Relaxed structures from a DFT study of the coincidence interface of Al-terminated θ-CuAl2(001) with Ti(0001)

They can include metastable forms and reference structures, such as a clean host or a free molecule. Learned potentials proposed many of the starting structures, and made any amorphous part.

A slab (Al54Cu27Ti60), relaxed in r2SCAN with the first 15 atoms held:
141
Lattice="6.0007 6.0007 0 -12.0015 6.0007 0 0 0 30.4872" pbc="T T F"
Ti 0.4 1.6 24.487
Ti -2.4 2.4 24.487
Ti -5.201 3.2 24.487
Ti 2.4 3.6 24.487
Ti -8.001 4 24.487
Ti -0.4 4.401 24.487
Ti -3.2 5.201 24.487
Ti 4.401 5.601 24.487
Ti -6.001 6.001 24.487
Ti 1.6 6.401 24.487
Ti -8.801 6.801 24.487
Ti -1.2 7.201 24.487
Ti -4 8.001 24.487
Ti -6.801 8.801 24.487
Ti -4.801 10.801 24.487
Cu -6.732 5.741 5.775
Cu -3.713 8.77 5.77
Cu -3.675 2.725 5.883
Cu 2.258 2.793 5.871
Cu -0.697 5.72 5.878
Cu 5.227 5.787 5.873
Al -5.698 3.747 6.895
Al -8.748 4.784 6.886
Al -10.744 6.759 6.946
Al -4.72 6.752 6.855
Al -1.711 7.748 6.889
Al -7.724 7.759 6.898
Al -5.724 9.782 6.892
Al -1.698 1.773 7.036
Al 0.272 3.744 7.044
Al -2.742 4.772 6.978
Al 3.257 4.781 7.031
Al 1.282 6.756 7.021
Cu -6.718 5.756 8.15
Cu -3.713 8.747 8.142
Cu 2.295 2.747 8.266
Cu -3.734 2.751 8.286
Cu 5.273 5.736 8.287
Cu -0.723 5.763 8.271
Al -5.795 7.834 9.228
Al -1.647 9.686 9.235
Al -4.691 4.793 9.343
Al -8.763 6.691 9.329
Al -2.749 6.722 9.342
Al -4.657 10.796 9.319
Al 0.241 1.769 9.363
Al -1.678 3.691 9.357
Al 1.348 4.822 9.414
Al 3.252 6.729 9.434
Al 0.209 7.814 9.43
Al -7.672 9.692 9.418
Cu -6.716 5.748 10.546
Cu -3.705 8.752 10.534
Cu 2.246 2.719 10.686
Cu -3.689 2.794 10.706
Cu -0.731 5.727 10.706
Cu 5.321 5.794 10.708
Al 0.028 3.489 11.523
Al -4.776 6.814 11.519
Al -8.598 4.635 11.597
Al -2.871 4.893 11.636
Al 3.28 4.815 11.676
Al -10.564 6.572 11.731
Al 1.326 6.816 11.692
Al -7.734 7.779 11.71
Al -5.757 9.72 11.667
Al -5.776 3.701 11.8
Al -1.676 7.767 11.828
Al -1.867 1.623 12.015
Cu -6.682 5.784 12.983
Cu -3.757 8.745 12.956
Cu 2.184 2.485 13.156
Cu -3.73 3.087 13.188
Cu -1.115 5.671 13.2
Cu 5.502 5.724 13.168
Al 1.288 4.865 13.411
Al -4.082 6.113 13.918
Al -6.107 8.153 13.892
Al -9.139 5.244 14.023
Al -0.564 2.89 14.053
Al 3.85 4.147 14.209
Al 0.504 7.501 14.168
Al -10.883 7.01 15.186
Al -2.411 4.388 15.304
Al -1.433 9.454 15.344
Al -5.714 10.496 15.32
Cu -3.238 2.13 15.446
Al -4.919 3.89 15.361
Al -6.588 5.953 15.425
Al 4.576 6.538 15.361
Al -1.851 6.919 15.376
Al -8.391 7.827 15.409
Al -3.892 8.613 15.376
Cu 1.677 3.407 15.463
Cu -0.132 5.151 15.466
Al 2.15 5.826 15.682
Ti -9.179 5.209 16.876
Ti -0.708 2.763 17.02
Ti -4.236 6.267 17
Ti 0.366 7.645 17.111
Ti 3.965 4.105 17.2
Ti -6.312 4.416 17.633
Ti -5.236 9.141 17.617
Ti -3.544 3.582 17.741
Ti -1.555 5.525 17.711
Ti -9.917 7.977 17.688
Ti -2.429 8.341 17.664
Ti -5.959 11.976 17.666
Ti 1.181 4.702 17.833
Ti 3.314 6.865 17.768
Ti -7.194 7.179 17.774
Ti -8.076 4.133 19.745
Ti 0.306 1.742 19.767
Ti -3.293 5.353 19.812
Ti 1.509 6.545 19.822
Ti -1.156 7.227 19.844
Ti -4.127 7.991 19.842
Ti -6.88 8.944 19.822
Ti -4.736 10.791 19.8
Ti -2.36 2.464 19.918
Ti -5.294 3.174 19.858
Ti 2.459 3.588 19.908
Ti -0.51 4.39 19.925
Ti 4.335 5.576 19.885
Ti -5.951 6.001 19.872
Ti -8.909 6.752 19.866
Ti -0.728 2.73 22.298
Ti -3.543 3.552 22.296
Ti -6.346 4.332 22.299
Ti 1.266 4.747 22.3
Ti -9.131 5.125 22.273
Ti -1.546 5.534 22.318
Ti -4.344 6.35 22.294
Ti 3.26 6.738 22.32
Ti -7.147 7.146 22.288
Ti 0.469 7.533 22.288
Ti -9.945 7.928 22.314
Ti -2.342 8.342 22.271
Ti -5.143 9.136 22.301
Ti -7.937 9.941 22.308
Ti -5.922 11.939 22.274

A slab (Al56Cu28Ti60), relaxed in r2SCAN with the first 15 atoms held:
144
Lattice="6.0007 6.0007 0 -12.0015 6.0007 0 0 0 30.4872" pbc="T T F"
Ti 0.4 1.6 24.487
Ti -2.4 2.4 24.487
Ti -5.201 3.2 24.487
Ti 2.4 3.6 24.487
Ti -8.001 4 24.487
Ti -0.4 4.401 24.487
Ti -3.2 5.201 24.487
Ti 4.401 5.601 24.487
Ti -6.001 6.001 24.487
Ti 1.6 6.401 24.487
Ti -8.801 6.801 24.487
Ti -1.2 7.201 24.487
Ti -4 8.001 24.487
Ti -6.801 8.801 24.487
Ti -4.801 10.801 24.487
Cu 2.383 2.556 5.435
Cu 5.413 5.574 5.428
Cu -3.614 2.548 5.526
Cu -6.608 5.55 5.524
Cu -0.571 5.571 5.53
Cu -3.593 8.565 5.519
Al 3.43 4.535 6.524
Al -10.594 6.557 6.541
Al -1.601 1.565 6.589
Al -5.605 3.565 6.632
Al 0.389 3.554 6.605
Al -2.605 4.576 6.607
Al -4.587 6.545 6.636
Al -7.599 7.56 6.578
Al -1.612 7.558 6.62
Al -5.604 9.55 6.569
Al -8.615 4.571 6.656
Al 1.441 6.528 6.687
Cu 2.409 2.558 7.833
Cu 5.409 5.554 7.822
Cu -3.614 2.578 7.913
Cu -6.59 5.551 7.919
Cu -0.611 5.579 7.919
Cu -3.599 8.548 7.916
Al -7.518 9.478 8.932
Al 0.371 1.594 8.954
Al -1.559 3.52 9.025
Al 1.457 4.62 8.99
Al -8.632 6.488 9.001
Al 3.342 6.51 8.979
Al -5.64 7.594 9.029
Al -4.53 10.594 9
Al -4.568 4.599 9.069
Al -2.638 6.532 9.072
Al 0.321 7.644 9.064
Al -1.579 9.533 9.069
Cu 2.432 2.534 10.217
Cu 5.426 5.529 10.191
Cu -3.589 2.573 10.337
Cu -0.616 5.555 10.334
Cu -6.619 5.515 10.362
Cu -3.572 8.576 10.354
Al -1.475 1.609 11.227
Al 0.366 3.451 11.247
Al 3.373 4.591 11.277
Al -10.462 6.434 11.347
Al -4.583 6.534 11.31
Al -7.549 7.576 11.342
Al -5.66 3.458 11.446
Al -2.669 4.62 11.415
Al 1.327 6.633 11.409
Al -5.623 9.51 11.36
Al -1.585 7.574 11.513
Al -8.519 4.454 11.655
Cu 5.434 5.54 12.606
Cu 2.481 2.527 12.667
Cu -6.377 5.43 12.844
Cu -0.775 5.596 12.828
Cu -3.591 8.415 12.845
Cu -3.682 2.743 12.858
Al 1.456 4.67 13.287
Al 3.311 6.528 13.28
Al -1.303 3.265 13.536
Al -6.014 7.876 13.597
Al 0.523 1.453 13.696
Al -8.552 6.359 13.694
Al -4.56 10.547 13.742
Al -3.93 6.028 13.821
Al 0.397 7.502 13.941
Al -7.87 9.904 13.951
Al -5.03 3.897 15.122
Cu -1.884 7.004 15.08
Cu -2.555 4.508 15.239
Al -3.065 2.137 15.314
Al -0.215 5.13 15.306
Cu -6.376 5.959 15.283
Al 1.887 3.08 15.388
Al 4.953 6.041 15.412
Al -4.023 8.308 15.36
Al -1.78 9.813 15.376
Al 2.307 5.671 15.571
Al -7.783 7.924 15.743
Cu -5.996 9.792 15.692
Al -10.256 6.243 15.788
Ti -0.515 2.501 16.457
Ti -4.069 6.002 16.827
Ti 0.455 7.53 16.836
Ti 3.926 4.092 17.342
Ti -7.99 5.931 17.527
Ti -4.011 10.004 17.501
Ti -3.523 3.461 17.591
Ti -6.152 4.231 17.629
Ti -1.481 5.487 17.615
Ti -5.83 7.812 17.587
Ti -2.267 8.157 17.565
Ti 1.123 4.561 17.688
Ti 3.438 6.84 17.695
Ti -9.85 7.982 17.821
Ti -5.995 11.888 17.858
Ti -3.358 5.346 19.626
Ti 1.509 6.486 19.692
Ti 0.269 1.759 19.795
Ti -5.182 3.129 19.835
Ti -8.049 4.028 19.79
Ti -6.086 6.068 19.791
Ti -1.137 7.206 19.796
Ti -4.066 8.083 19.779
Ti -6.87 8.892 19.828
Ti -2.402 2.492 19.918
Ti -0.491 4.417 19.936
Ti 2.38 3.698 19.969
Ti 4.319 5.63 19.992
Ti -8.845 6.821 20.03
Ti -4.797 10.857 20.027
Ti 0.461 7.533 22.246
Ti -0.736 2.734 22.279
Ti -3.523 3.55 22.3
Ti -6.329 4.33 22.283
Ti 1.26 4.759 22.31
Ti -9.11 5.12 22.293
Ti -1.55 5.532 22.304
Ti -4.339 6.339 22.254
Ti 3.236 6.753 22.308
Ti -7.126 7.148 22.27
Ti -9.953 7.931 22.334
Ti -2.329 8.329 22.277
Ti -5.136 9.134 22.263
Ti -7.918 9.92 22.303
Ti -5.924 11.957 22.336

A slab (Al50Cu25Ti60), relaxed in r2SCAN with the first 15 atoms held:
135
Lattice="6.0007 6.0007 0 -12.0015 6.0007 0 0 0 30.4872" pbc="T T F"
Ti 0.4 1.6 24.487
Ti -2.4 2.4 24.487
Ti -5.201 3.2 24.487
Ti 2.4 3.6 24.487
Ti -8.001 4 24.487
Ti -0.4 4.401 24.487
Ti -3.2 5.201 24.487
Ti 4.401 5.601 24.487
Ti -6.001 6.001 24.487
Ti 1.6 6.401 24.487
Ti -8.801 6.801 24.487
Ti -1.2 7.201 24.487
Ti -4 8.001 24.487
Ti -6.801 8.801 24.487
Ti -4.801 10.801 24.487
Cu -3.909 2.537 6.689
Cu 5.13 5.516 6.728
Cu 2.1 2.513 6.803
Cu -6.938 5.541 6.76
Cu -0.93 5.553 6.763
Cu -3.906 8.483 6.78
Al -1.901 1.524 7.763
Al -5.906 3.54 7.812
Al -2.903 4.536 7.845
Al 1.096 6.52 7.824
Al 0.1 3.549 7.876
Al -8.923 4.488 7.884
Al 3.08 4.55 7.856
Al -10.865 6.514 7.912
Al -4.917 6.489 7.905
Al -7.898 7.547 7.911
Al -1.886 7.558 7.926
Al -5.889 9.516 7.863
Cu -3.885 2.523 9.069
Cu 5.101 5.546 9.105
Cu 2.104 2.547 9.201
Cu -6.946 5.506 9.155
Cu -0.903 5.543 9.167
Cu -3.929 8.496 9.184
Al -4.878 4.553 10.231
Al 3.051 6.478 10.216
Al 0.071 1.594 10.308
Al -1.833 3.5 10.256
Al 1.144 4.592 10.317
Al -8.956 6.484 10.329
Al -2.968 6.469 10.328
Al -5.989 7.549 10.307
Al 0.058 7.59 10.251
Al -1.888 9.448 10.321
Al -7.848 9.5 10.285
Al -4.866 10.57 10.272
Cu -3.88 2.527 11.441
Cu 5.089 5.538 11.511
Cu 2.168 2.543 11.615
Cu -6.923 5.47 11.553
Cu -0.897 5.581 11.589
Cu -3.949 8.519 11.596
Al -1.75 1.632 12.519
Al -5.871 3.431 12.644
Al -2.924 4.623 12.577
Al -10.836 6.496 12.606
Al 1.157 6.54 12.617
Al -6.048 9.503 12.585
Al 0.158 3.573 12.704
Al -9.005 4.538 12.713
Al 3.071 4.624 12.672
Al -4.935 6.479 12.678
Al -7.827 7.465 12.748
Al -1.921 7.629 12.719
Cu -3.71 2.514 13.798
Cu -6.944 5.239 13.982
Cu 5.052 5.578 13.982
Cu -4.249 8.548 14.034
Cu 2.364 2.648 14.102
Cu -0.822 5.728 14.067
Cu -4.532 4.816 14.535
Al -4.887 10.795 14.977
Al 0.542 1.369 15.101
Al -8.599 6.55 15.245
Al -2.984 6.762 15.233
Al -0.701 8.131 15.204
Al -7.101 9.014 15.243
Al -2.08 1.376 15.253
Al -2.175 4.035 15.257
Al 0.529 3.969 15.353
Al -5.668 6.816 15.376
Al -2.603 9.835 15.357
Al 1.226 6.478 15.498
Al 3.137 4.792 15.616
Al -4.376 2.964 16.045
Ti -6.503 4.525 16.956
Ti 2.165 2.234 17.093
Ti -1.179 5.709 17.102
Ti 5.604 5.788 17.086
Ti -4.99 8.968 17.094
Ti -0.72 2.693 17.408
Ti -9.481 5.327 17.51
Ti -4.213 6.212 17.648
Ti -7.149 7.194 17.594
Ti -2.311 8.299 17.555
Ti 3.057 6.975 17.746
Ti 1.376 4.814 17.768
Ti 0.344 7.693 17.83
Ti -7.833 9.807 17.896
Ti -3.064 3.816 18.055
Ti -7.966 4.077 19.631
Ti 0.437 1.511 19.691
Ti -4.069 8.169 19.736
Ti -5.036 10.797 19.708
Ti -5.275 3.376 19.78
Ti -0.548 4.447 19.77
Ti -6.035 5.994 19.81
Ti -8.86 6.898 19.786
Ti 2.285 3.541 19.905
Ti 4.316 5.692 19.863
Ti -1.309 7.26 19.921
Ti 1.531 6.449 20.008
Ti -6.739 8.708 19.97
Ti -2.36 2.37 20.068
Ti -3.211 5.4 20.078
Ti -6.334 4.333 22.234
Ti -9.153 5.124 22.242
Ti -5.939 11.945 22.222
Ti -0.663 2.715 22.261
Ti -3.54 3.564 22.321
Ti 1.258 4.736 22.334
Ti -1.504 5.531 22.298
Ti -4.361 6.387 22.313
Ti -7.155 7.115 22.312
Ti 0.469 7.572 22.33
Ti -9.929 7.906 22.271
Ti -2.341 8.328 22.296
Ti -5.15 9.16 22.292
Ti -7.942 9.941 22.293
Ti 3.261 6.722 22.365

A slab (Al50Cu25Ti60), relaxed in r2SCAN with the first 15 atoms held:
135
Lattice="6.0007 6.0007 0 -12.0015 6.0007 0 0 0 30.4872" pbc="T T F"
Ti 0.4 1.6 24.487
Ti -2.4 2.4 24.487
Ti -5.201 3.2 24.487
Ti 2.4 3.6 24.487
Ti -8.001 4 24.487
Ti -0.4 4.401 24.487
Ti -3.2 5.201 24.487
Ti 4.401 5.601 24.487
Ti -6.001 6.001 24.487
Ti 1.6 6.401 24.487
Ti -8.801 6.801 24.487
Ti -1.2 7.201 24.487
Ti -4 8.001 24.487
Ti -6.801 8.801 24.487
Ti -4.801 10.801 24.487
Cu -0.246 1.558 6.717
Cu 2.704 4.554 6.725
Cu -6.298 7.506 6.712
Cu -3.306 10.562 6.729
Cu -3.324 4.533 6.753
Cu -0.239 7.499 6.797
Al -1.317 3.528 7.825
Al -5.343 5.497 7.845
Al 3.752 6.547 7.813
Al -4.291 8.533 7.805
Al -7.292 9.52 7.813
Al -1.34 9.468 7.834
Al -5.321 11.527 7.839
Al -4.256 2.496 7.932
Al 1.751 2.542 7.863
Al 0.689 5.486 7.902
Al -8.292 6.534 7.856
Al -2.307 6.569 7.866
Cu -0.269 1.564 9.111
Cu -3.313 4.557 9.13
Cu 2.741 4.567 9.117
Cu -6.271 7.515 9.109
Cu -3.296 10.528 9.124
Cu -0.292 7.52 9.195
Al -2.336 2.514 10.246
Al 4.803 5.513 10.249
Al -8.319 8.487 10.216
Al -5.336 9.561 10.234
Al -5.346 3.563 10.33
Al 0.692 3.623 10.264
Al -7.253 5.475 10.273
Al -1.272 5.496 10.31
Al -10.239 6.592 10.26
Al -4.245 6.582 10.284
Al 1.766 6.575 10.307
Al -2.34 8.47 10.298
Cu -0.271 1.585 11.495
Cu 2.771 4.543 11.512
Cu -3.292 4.563 11.544
Cu -6.292 7.506 11.527
Cu -3.329 10.53 11.513
Cu -0.295 7.46 11.614
Al -7.153 9.575 12.519
Al -4.23 2.458 12.6
Al 1.794 2.52 12.644
Al -1.248 3.679 12.572
Al -5.352 5.446 12.633
Al -8.349 6.536 12.625
Al 3.713 6.616 12.646
Al -4.263 8.479 12.613
Al -1.269 9.533 12.634
Al 0.797 5.435 12.743
Al -5.349 11.574 12.682
Al -2.332 6.555 12.834
Cu -0.334 1.814 13.891
Cu 3.003 4.525 13.925
Cu -3.376 10.476 13.922
Cu -3.278 4.545 14.012
Cu -6.238 7.498 13.994
Cu -0.271 7.249 14.095
Al -8.442 8.262 14.844
Al -2.536 2.436 14.943
Al -5.124 3.163 15.062
Al -10.651 6.628 15.131
Al 1.249 3.362 15.237
Al -7.579 5.634 15.176
Al -1.723 8.891 15.222
Al -6.15 9.92 15.15
Al -0.918 4.866 15.303
Al 4.521 6.146 15.262
Al 1.749 6.17 15.266
Al -4.945 5.719 15.357
Al -4.28 8.188 15.554
Cu -2.527 6.557 15.671
Al -3.673 10.584 16.344
Ti -6.778 7.654 16.815
Ti 3.639 4.183 16.903
Ti -0.679 2.487 17.027
Ti -3.443 3.852 17.143
Ti 0.079 7.483 17.064
Ti -6.303 4.316 17.321
Ti -5.975 11.729 17.439
Ti 0.942 4.709 17.541
Ti 3.111 6.92 17.536
Ti -9.83 7.915 17.503
Ti -4.449 6.49 17.822
Ti -2.446 8.528 17.774
Ti -1.609 5.551 17.934
Ti -5.055 9.194 18.029
Ti -8.326 5.811 18.17
Ti -7.075 8.845 19.586
Ti 0.261 1.628 19.663
Ti -2.414 2.567 19.709
Ti -5.153 3.165 19.669
Ti 2.399 3.804 19.742
Ti 4.483 5.571 19.737
Ti 1.441 6.433 19.737
Ti -0.347 4.293 19.941
Ti -3.392 5.154 19.926
Ti -6.144 6.18 19.918
Ti -1.14 7.343 19.88
Ti -4.714 11.025 19.878
Ti -8.042 4.023 20.041
Ti -3.886 7.899 20.113
Ti -8.841 7 20.296
Ti -6.273 4.311 22.223
Ti 3.272 6.71 22.24
Ti -5.195 9.209 22.211
Ti -7.958 9.896 22.201
Ti 1.947 2.033 22.303
Ti -0.789 2.721 22.26
Ti -3.533 3.486 22.264
Ti 1.258 4.775 22.295
Ti -1.562 5.547 22.259
Ti 0.482 7.548 22.258
Ti -5.913 11.948 22.27
Ti -9.139 5.099 22.366
Ti -4.348 6.309 22.394
Ti -7.059 7.144 22.369
Ti -2.317 8.332 22.389

A slab (Al48Cu24Ti60), relaxed in r2SCAN with the first 15 atoms held:
132
Lattice="6.0007 6.0007 0 -12.0015 6.0007 0 0 0 30.4872" pbc="T T F"
Ti 0.4 1.6 24.487
Ti -2.4 2.4 24.487
Ti -5.201 3.2 24.487
Ti 2.4 3.6 24.487
Ti -8.001 4 24.487
Ti -0.4 4.401 24.487
Ti -3.2 5.201 24.487
Ti 4.401 5.601 24.487
Ti -6.001 6.001 24.487
Ti 1.6 6.401 24.487
Ti -8.801 6.801 24.487
Ti -1.2 7.201 24.487
Ti -4 8.001 24.487
Ti -6.801 8.801 24.487
Ti -4.801 10.801 24.487
Cu -6.78 4.92 7.111
Cu -0.865 5.011 7.077
Cu -9.853 7.906 7.088
Cu -3.873 7.95 7.143
Cu 2.201 7.877 7.115
Cu -6.826 10.952 7.16
Al 0.186 2.988 8.123
Al -5.802 2.92 8.229
Al -2.825 3.896 8.184
Al 3.172 3.902 8.208
Al 1.195 5.887 8.221
Al -7.861 6.905 8.17
Al -2.814 9.943 8.221
Al -1.759 0.987 8.301
Al -10.799 5.901 8.265
Al -4.785 5.916 8.264
Al -1.843 6.999 8.255
Al -5.893 8.9 8.295
Cu -0.853 4.936 9.45
Cu -6.824 4.954 9.489
Cu -9.848 7.926 9.494
Cu 2.17 7.901 9.516
Cu -3.852 7.969 9.538
Cu -6.829 10.931 9.531
Al -1.806 2.874 10.632
Al -4.763 3.967 10.626
Al 1.211 3.981 10.591
Al -8.879 5.887 10.629
Al -2.908 5.915 10.648
Al 0.117 6.989 10.623
Al -7.789 8.893 10.644
Al 0.104 0.963 10.669
Al 3.144 5.879 10.694
Al -5.872 7.003 10.68
Al -1.802 8.904 10.656
Al -4.803 9.985 10.722
Cu -0.858 4.933 11.798
Cu -6.815 4.947 11.859
Cu -9.849 7.926 11.88
Cu 2.174 7.883 11.95
Cu -3.836 7.979 11.976
Cu -6.821 10.922 11.972
Al 0.183 8.887 12.95
Al 0.033 2.847 12.953
Al -2.963 3.944 13.022
Al 3.185 3.902 12.989
Al 1.213 5.792 12.977
Al -7.749 7.017 13
Al -1.794 7.013 12.992
Al -10.852 5.955 13.076
Al -4.76 5.953 13.06
Al -2.856 10.04 13.068
Al 4.142 6.895 13.159
Al -5.81 8.941 13.204
Cu -0.966 4.933 14.134
Cu -6.779 4.925 14.232
Cu -9.881 7.978 14.294
Cu 2.146 7.808 14.496
Cu -3.775 8.087 14.545
Cu -6.813 10.926 14.572
Al -1.305 8.7 15.161
Al -0.102 1.224 15.325
Al 2.852 5.278 15.256
Al -7.697 8.697 15.35
Al -4.491 10.41 15.333
Al -4.792 3.985 15.388
Al -2.872 5.971 15.352
Al -2.022 3.206 15.495
Al 0.688 3.743 15.482
Al -8.544 6.132 15.484
Al 0.349 6.429 15.473
Al -5.779 6.795 15.459
Ti -6.717 4.567 17.222
Ti -9.928 8.025 17.159
Ti 3.227 7.064 17.252
Ti -5.329 8.913 17.378
Ti -1.34 5.488 17.496
Ti 0.309 8.001 17.535
Ti -2.553 8.223 17.454
Ti 3.967 4.137 17.618
Ti -5.926 11.837 17.624
Ti -0.543 2.694 17.711
Ti 1.358 4.957 17.748
Ti -4.358 6.19 17.721
Ti -7.337 7.235 17.695
Ti -3.471 3.675 17.792
Ti -9.401 5.012 17.792
Ti 4.203 5.744 19.745
Ti -5.268 3.413 19.846
Ti 2.357 3.519 19.814
Ti 1.577 6.691 19.757
Ti -1.212 7.246 19.772
Ti -4.098 8.098 19.805
Ti -1.978 9.961 19.8
Ti 0.445 1.523 19.885
Ti -2.343 2.429 19.892
Ti -0.415 4.468 19.905
Ti -3.114 5.321 19.934
Ti -6.099 6.03 19.856
Ti -8.933 6.823 19.851
Ti -6.878 8.868 19.882
Ti -4.985 10.721 19.948
Ti -0.713 2.749 22.304
Ti -3.524 3.547 22.308
Ti -6.349 4.348 22.282
Ti 1.288 4.77 22.29
Ti -9.165 5.12 22.288
Ti -1.519 5.548 22.316
Ti -4.353 6.332 22.307
Ti 3.266 6.746 22.28
Ti -7.158 7.132 22.305
Ti 0.471 7.561 22.27
Ti -9.945 7.938 22.281
Ti -2.347 8.322 22.26
Ti -5.155 9.107 22.313
Ti -7.923 9.937 22.305
Ti -5.962 11.928 22.304

A slab (Al48Cu24Ti60), relaxed in r2SCAN with the first 15 atoms held:
132
Lattice="6.0007 6.0007 0 -12.0015 6.0007 0 0 0 30.4872" pbc="T T F"
Ti 0.4 1.6 24.487
Ti -2.4 2.4 24.487
Ti -5.201 3.2 24.487
Ti 2.4 3.6 24.487
Ti -8.001 4 24.487
Ti -0.4 4.401 24.487
Ti -3.2 5.201 24.487
Ti 4.401 5.601 24.487
Ti -6.001 6.001 24.487
Ti 1.6 6.401 24.487
Ti -8.801 6.801 24.487
Ti -1.2 7.201 24.487
Ti -4 8.001 24.487
Ti -6.801 8.801 24.487
Ti -4.801 10.801 24.487
Cu -3.824 2.048 7.107
Cu -6.806 5.066 7.107
Cu -0.871 5.142 7.076
Cu -9.856 8.057 7.097
Cu -3.889 8.099 7.125
Cu -6.818 11.097 7.148
Al 0.176 3.123 8.144
Al -5.835 3.059 8.228
Al -2.844 4.061 8.186
Al 3.173 4.061 8.204
Al 1.191 6.038 8.202
Al -7.865 7.056 8.182
Al -1.866 7.13 8.231
Al -2.836 10.09 8.221
Al -1.787 1.118 8.258
Al -10.809 6.058 8.273
Al -4.814 6.069 8.254
Al -5.898 9.057 8.284
Cu -3.836 2.054 9.5
Cu -6.845 5.094 9.492
Cu -0.853 5.081 9.45
Cu -9.857 8.086 9.498
Cu -3.868 8.114 9.523
Cu -6.839 11.091 9.531
Al -1.812 3.025 10.626
Al -4.78 4.125 10.606
Al 1.2 4.134 10.61
Al -8.895 6.041 10.635
Al -2.918 6.056 10.613
Al 0.108 7.134 10.605
Al -7.787 9.033 10.625
Al -1.821 9.049 10.645
Al 0.098 1.117 10.679
Al 3.139 6.038 10.69
Al -5.892 7.142 10.667
Al -4.81 10.137 10.706
Cu -0.873 5.088 11.812
Cu -3.837 2.042 11.919
Cu -6.84 5.096 11.875
Cu -9.863 8.074 11.889
Cu -3.86 8.12 11.954
Cu -6.815 11.085 11.967
Al -5.854 3.038 12.902
Al -0.012 2.985 12.95
Al 3.184 4.067 12.91
Al -1.83 7.147 12.945
Al -2.973 4.125 12.993
Al 1.204 5.959 12.961
Al -7.775 7.153 13.004
Al -10.852 6.118 13.112
Al -4.804 6.096 13.054
Al -2.883 10.173 13.088
Al -1.926 0.997 13.226
Al -5.834 9.082 13.16
Cu -0.97 5.128 14.17
Cu 2.114 2.221 14.317
Cu -6.834 5.017 14.267
Cu -3.919 2.026 14.401
Cu -3.787 8.205 14.492
Cu -6.857 11.059 14.572
Al -1.208 8.632 15.148
Al -0.099 1.31 15.33
Al -2.939 6.087 15.335
Al -2.064 3.281 15.44
Al -4.823 4.105 15.373
Al 2.834 4.838 15.399
Al -7.556 8.728 15.365
Al -4.567 10.44 15.358
Al -8.647 6.231 15.455
Al 0.648 6.435 15.54
Al -5.713 6.825 15.506
Al 0.49 3.819 15.555
Ti 2.078 2.174 17.121
Ti 3.289 6.984 17.058
Ti -6.743 4.562 17.217
Ti -1.307 5.537 17.361
Ti -2.583 8.236 17.4
Ti -5.286 8.902 17.453
Ti 0.286 8.008 17.592
Ti -5.91 11.887 17.586
Ti -0.648 2.703 17.719
Ti -3.485 3.637 17.732
Ti 1.428 4.956 17.747
Ti -7.353 7.226 17.671
Ti -7.925 10.049 17.749
Ti -9.381 5.076 17.808
Ti -4.353 6.175 17.786
Ti 4.226 5.788 19.723
Ti 1.567 6.661 19.774
Ti -1.272 7.254 19.761
Ti -1.976 9.929 19.794
Ti 0.441 1.534 19.877
Ti -2.416 2.425 19.882
Ti -5.244 3.442 19.86
Ti 2.349 3.555 19.858
Ti -0.393 4.496 19.859
Ti -3.066 5.239 19.913
Ti -6.182 6.02 19.864
Ti -8.938 6.876 19.855
Ti -4.049 8.102 19.851
Ti -6.816 8.764 19.946
Ti -5.029 10.727 19.921
Ti -0.722 2.756 22.284
Ti -3.527 3.539 22.321
Ti -6.348 4.344 22.298
Ti 1.281 4.774 22.298
Ti -9.164 5.121 22.272
Ti -1.519 5.551 22.301
Ti -4.36 6.331 22.282
Ti 3.267 6.74 22.268
Ti -7.161 7.124 22.323
Ti 0.47 7.562 22.269
Ti -9.949 7.948 22.288
Ti -2.34 8.321 22.271
Ti -5.145 9.114 22.328
Ti -7.92 9.944 22.306
Ti -5.956 11.935 22.306
